Relaxed point defects in Cd2GaCuTe4 (I-4)

Each is one defect in a periodic cell, named by the atoms that it adds and removes. Nearby atoms may have rearranged, and its site needn't be the most stable one. Unless it was free, the lattice is the bulk crystal's, which may come from another functional.

Na in place of one Cd atom (Cd23Cu12Ga12NaTe48, charge -1), relaxed in r2SCAN:
96
Lattice="-9.4811 -9.4811 -6.2149 9.4811 -9.4811 -6.2149 6.3207 -6.3207 12.4297" pbc="T T T"
Te 1.856 -17.349 -10.798
Cd 0.028 -15.805 -9.358
Te 1.596 -20.353 -7.826
Te -4.675 -14.071 -7.81
Te 1.587 -14.015 -7.804
Cd 3.151 -22.11 -6.217
Cd 3.134 -15.825 -6.236
Ga 6.294 -12.656 -6.166
Ga 0.001 -12.633 -6.208
Cd -3.181 -9.485 -6.212
Cd 3.171 -9.48 -6.214
Na 9.476 -9.475 -6.205
Te 4.944 -20.542 -4.642
Te 1.366 -17.37 -4.634
Te 4.885 -14.29 -4.628
Te -1.386 -14.239 -4.617
Te -4.947 -11.058 -4.636
Te 7.62 -11.089 -4.582
Te 1.383 -11.029 -4.617
Te -1.395 -7.925 -4.628
Te 4.936 -7.905 -4.643
Cd 3.153 -18.965 -3.117
Cu -0.006 -15.806 -3.105
Cu 6.313 -15.806 -3.108
Cd -3.174 -12.634 -3.111
Cd 3.158 -12.646 -3.108
Cd 9.447 -12.634 -3.146
Cu -6.298 -9.482 -3.102
Cu -0.009 -9.477 -3.101
Cu 6.286 -9.48 -3.1
Cd -3.159 -6.302 -3.106
Cd 3.165 -6.322 -3.116
Te 4.709 -23.428 -1.633
Te -1.578 -17.173 -1.585
Te 4.765 -17.199 -1.594
Te 1.554 -14.42 -1.584
Te 7.873 -14.421 -1.595
Te -1.562 -10.867 -1.585
Te 4.734 -10.857 -1.577
Te -4.745 -8.095 -1.596
Te 1.548 -8.085 -1.587
Te 7.888 -8.1 -1.615
Te -1.573 -4.54 -1.573
Ga 3.138 -22.095 -0.056
Ga 3.175 -3.185 -0.053
Cd 6.321 -18.983 -0.002
Ga -3.165 -15.785 0.02
Ga 3.162 -15.816 -0.002
Ga 9.463 -15.801 0.001
Cd -0.014 -12.651 0.013
Cd 6.312 -12.644 -0.014
Ga -3.152 -9.455 0.002
Ga 3.136 -9.483 0.012
Ga 9.475 -9.491 -0.022
Cd 6.345 -6.352 -0.002
Cd 0.003 -6.299 0.008
Te 4.538 -20.529 1.575
Te 1.777 -17.397 1.595
Te 8.091 -17.415 1.59
Te -1.774 -14.198 1.615
Te 4.539 -14.2 1.586
Te 10.854 -14.201 1.581
Te 1.757 -11.084 1.604
Te 8.08 -11.08 1.577
Te -1.758 -7.872 1.599
Te 4.537 -7.881 1.596
Te 1.787 -4.752 1.586
Cu 3.167 -18.971 3.098
Cu 9.483 -18.953 3.122
Cd -0.008 -15.826 3.145
Cd 6.314 -15.812 3.097
Cd 12.642 -15.766 3.134
Cu -3.165 -12.61 3.1
Cu 3.15 -12.647 3.114
Cu 9.469 -12.635 3.094
Cd -0.007 -9.481 3.135
Cd 6.315 -9.479 3.107
Cu 3.158 -6.31 3.108
Te 4.712 -17.576 4.627
Te 11.044 -17.575 4.634
Te 1.594 -14.017 4.637
Te 7.92 -14.039 4.607
Te -1.588 -11.263 4.639
Te 4.716 -11.256 4.619
Te 10.984 -11.208 4.617
Te 1.601 -7.693 4.628
Te 4.715 -4.929 4.632
Ga 6.32 -12.657 6.202
Cd 9.452 -9.46 6.235
Cd 3.19 -9.446 6.218
Ga 0.027 -12.617 6.269
Te 7.685 -11.06 7.798
Te 1.426 -10.984 7.808
Te 4.943 -7.903 7.827
Cu 6.316 -9.506 9.319
Te 7.925 -8.169 10.801
